Relaxed surfaces of RbAl2GaAs2Te2 (I-4m2)

Miller indices refer to the conventional cell with roughly a = 4.0 Å, c = 26.6 Å. A slab's termination, or an adsorbate's site, needn't be the most stable one. Unless it was free, the lattice is the bulk crystal's, which may come from another functional.

A (001) slab (4 Al, 4 As, 2 Ga, 2 Rb and 4 Te atoms), relaxed in r2SCAN+rVV10:
16
Lattice="5.742 0 0 0 5.742 0 0 0 29.029" pbc="T T F"
Rb 1.436 1.436 8.203
Te 4.307 1.436 10.089
Te 1.436 4.307 10.096
Al 2.896 2.891 11.722
Al 5.717 5.722 11.722
As 1.436 1.436 13.088
As 4.307 4.307 13.139
Ga 2.849 0 14.514
Ga 0.022 2.871 14.514
As 4.307 1.436 15.89
As 1.436 4.307 15.941
Al 5.717 0.02 17.307
Al 2.896 2.851 17.307
Te 1.436 1.436 18.933
Te 4.307 4.307 18.94
Rb 1.436 4.307 20.826

A (001) slab (8 Al, 8 As, 4 Ga, 4 Rb and 8 Te atoms), relaxed in r2SCAN+rVV10 with the first 18 atoms held:
32
Lattice="5.742 0 0 0 5.742 0 0 0 42.158" pbc="T T F"
Ga 2.871 0 14.514
Ga 0 2.871 14.514
As 4.307 1.436 15.895
As 1.436 4.307 15.895
Al 0 0 17.259
Al 2.871 2.871 17.259
Te 1.436 1.436 18.865
Te 4.307 4.307 18.865
Rb 4.307 1.436 21.079
Rb 1.436 4.307 21.079
Te 1.436 1.436 23.293
Te 4.307 4.307 23.293
Al 2.871 0 24.899
Al 0 2.871 24.899
As 4.307 1.436 26.263
As 1.436 4.307 26.263
Ga 0 0 27.643
Ga 2.871 2.871 27.643
Rb 1.436 1.436 8.195
Te 4.307 1.436 10.089
Te 1.436 4.307 10.087
Al 2.887 2.887 11.719
Al 5.726 5.726 11.719
As 1.436 1.436 13.098
As 4.307 4.307 13.126
As 1.436 1.436 29.032
As 4.307 4.307 29.06
Al 2.855 0.016 30.439
Al 0.016 2.855 30.439
Te 4.307 1.436 32.07
Te 1.436 4.307 32.069
Rb 4.307 4.307 33.963
